Relaxed point defects in PdCu (Pm-3m)

Each is one defect in a periodic cell, named by the atoms that it adds and removes. Nearby atoms may have rearranged, and its site needn't be the most stable one. Unless it was free, the lattice is the bulk crystal's, which may come from another functional.

One Pd vacancy (Cu32Pd31), relaxed in r2SCAN:
63
Lattice="5.9598 -5.9598 -5.9598 5.9598 5.9598 -5.9598 5.9598 5.9598 5.9598" pbc="T T T"
Pd 8.984 0 -8.984
Cu 7.472 -1.47 -7.472
Cu 7.472 1.47 -7.472
Cu 10.407 1.513 -7.43
Pd 5.96 -2.911 -5.96
Pd 5.96 0 -5.96
Pd 8.94 0 -5.96
Pd 5.96 2.911 -5.96
Pd 8.896 3.024 -5.96
Pd 11.92 2.98 -5.96
Cu 4.574 -4.574 -4.574
Cu 4.574 4.574 -4.574
Cu 7.345 4.574 -4.574
Cu 10.407 1.513 -4.49
Cu 4.447 -1.47 -4.447
Cu 7.472 -1.47 -4.447
Cu 4.447 1.47 -4.447
Cu 7.472 1.47 -4.447
Cu 10.449 4.447 -4.447
Cu 13.39 4.447 -4.447
Pd 2.98 -2.98 -2.98
Pd 5.96 -3.024 -3.024
Pd 5.96 0 -2.98
Pd 2.98 2.98 -2.98
Pd 5.96 3.024 -3.024
Pd 8.94 2.98 -2.98
Pd 8.896 5.96 -3.024
Pd 11.92 5.96 -2.98
Pd 2.936 0 -2.936
Pd 8.984 0 -2.936
Pd 11.92 2.936 -2.936
Pd 5.96 5.96 -2.911
Cu 4.49 -1.513 -1.513
Cu 7.43 -1.513 -1.513
Cu 4.49 1.513 -1.513
Cu 7.43 1.513 -1.513
Cu 4.447 4.447 -1.47
Cu 7.472 4.447 -1.47
Cu 10.407 4.49 -1.513
Cu 10.407 7.43 -1.513
Cu 7.472 7.472 -1.47
Cu 1.386 -1.386 -1.386
Cu 1.386 1.386 -1.386
Cu 10.534 1.386 -1.386
Pd 3.048 0 0
Pd 5.96 0 0
Pd 8.871 0 0
Pd 2.936 2.936 0
Pd 8.984 2.936 0
Pd 5.96 2.98 0
Pd 5.96 5.96 0
Pd 8.94 5.96 0
Pd 8.984 8.984 0
Cu 1.386 1.386 1.386
Cu 4.49 1.513 1.513
Cu 7.43 1.513 1.513
Cu 4.447 4.447 1.47
Cu 7.472 4.447 1.47
Cu 7.472 7.472 1.47
Pd 5.96 5.96 2.911
Pd 2.98 2.98 2.98
Pd 5.96 3.024 3.024
Cu 4.574 4.574 4.574
